Relaxed structures: R-3m Ba2NF(10-14) on Fm-3m BaO(100)

1 cell of Ba2NF(10-14) on 2 of BaO(100), with [1-210] along [011]; the film is strained by −1.9% and −2.7% in the plane and +1.5% along its normal. The learned potential PET-MAD placed the film on the substrate, for up to three pairs of terminations. DFT then relaxed up to 6 Å on each side of the interface, with the rest of the substrate held and the rest of the film rigid, and the same atoms of each slab alone.

The interface (30 Ba, 8 F, 8 N and 14 O atoms), relaxed in r2SCAN+rVV10:
60
Lattice="3.9007 0 0 0 7.8013 0 0 0 53.76" pbc="T T F"
Ba 3.9 3.9 7.073
Ba 3.9 7.8 7.073
O 1.946 1.942 7.211
O 1.946 5.843 7.211
O 3.893 0.004 9.745
O 3.893 3.905 9.745
Ba 1.953 1.954 9.803
Ba 1.953 5.855 9.803
Ba 0 0 12.583
O 1.95 1.95 12.583
Ba 0 3.901 12.583
O 1.95 5.851 12.583
O 0 0 15.341
Ba 1.95 1.95 15.341
O 0 3.901 15.341
Ba 1.95 5.851 15.341
Ba 0 0 18.099
O 1.95 1.95 18.099
Ba 0 3.901 18.099
O 1.95 5.851 18.099
O 0.001 7.781 20.832
Ba 1.952 1.925 20.858
O 0.001 3.892 20.898
Ba 1.952 5.859 20.87
O 1.952 1.984 23.593
Ba 0.002 3.875 23.572
Ba 0.003 0.007 23.663
O 1.952 5.804 23.65
F 0.004 3.835 26.414
Ba 1.954 5.899 26.377
Ba 1.954 1.792 26.505
N 0.004 7.683 26.484
Ba 0.004 0.024 29.267
N 1.956 1.893 29.337
F 1.956 5.767 29.253
Ba 0.004 3.712 29.388
Ba 1.955 1.993 32.144
N 0.006 3.798 32.202
Ba 1.953 5.585 32.211
F 0.005 7.693 32.191
Ba 0.005 3.913 35.008
F 1.956 1.812 35.055
N 1.957 5.718 35.065
Ba 0.003 7.505 35.075
Ba 1.953 1.624 37.939
F 0.005 3.733 37.919
Ba 1.955 5.833 37.871
N 0.006 7.639 37.929
Ba 0.005 7.754 40.735
N 1.957 1.758 40.792
Ba 0.003 3.545 40.802
F 1.956 5.653 40.782
Ba 1.951 1.782 43.593
N 0.004 3.585 43.73
Ba 1.948 5.469 43.704
F 0.003 7.542 43.824
N 1.955 5.616 46.263
F 1.958 1.586 46.446
Ba 0.003 3.703 46.396
Ba 3.895 7.282 46.669

The strained slab of R-3m Ba2NF(10-14) alone (16 Ba, 8 F and 8 N atoms), relaxed in r2SCAN+rVV10:
32
Lattice="3.9007 0 0 0 7.8013 0 0 0 33.6" pbc="T T F"
Ba 1.953 5.879 6.645
Ba 1.954 1.672 6.886
F 0.001 3.792 6.909
N 0.002 7.557 7.055
F 1.953 5.656 9.421
N 1.954 1.821 9.541
Ba 0.003 7.704 9.609
Ba 0.002 3.633 9.672
Ba 1.952 1.884 12.47
N 0.003 3.69 12.527
Ba 1.95 5.477 12.537
F 0.002 7.585 12.517
Ba 0.002 3.805 15.333
F 1.952 1.704 15.381
N 1.953 5.61 15.391
Ba 3.9 7.397 15.401
F 0.002 3.624 18.244
Ba 1.952 5.725 18.197
Ba 1.95 1.516 18.264
N 0.003 7.53 18.254
N 1.953 1.649 21.118
Ba 3.9 3.437 21.128
F 1.952 5.545 21.108
Ba 0.002 7.646 21.061
Ba 1.948 1.674 23.919
Ba 1.944 5.361 24.03
N 0.001 3.477 24.055
F 0 7.433 24.149
N 1.952 5.508 26.588
Ba 0 3.594 26.722
F 1.955 1.478 26.771
Ba 3.892 7.174 26.995
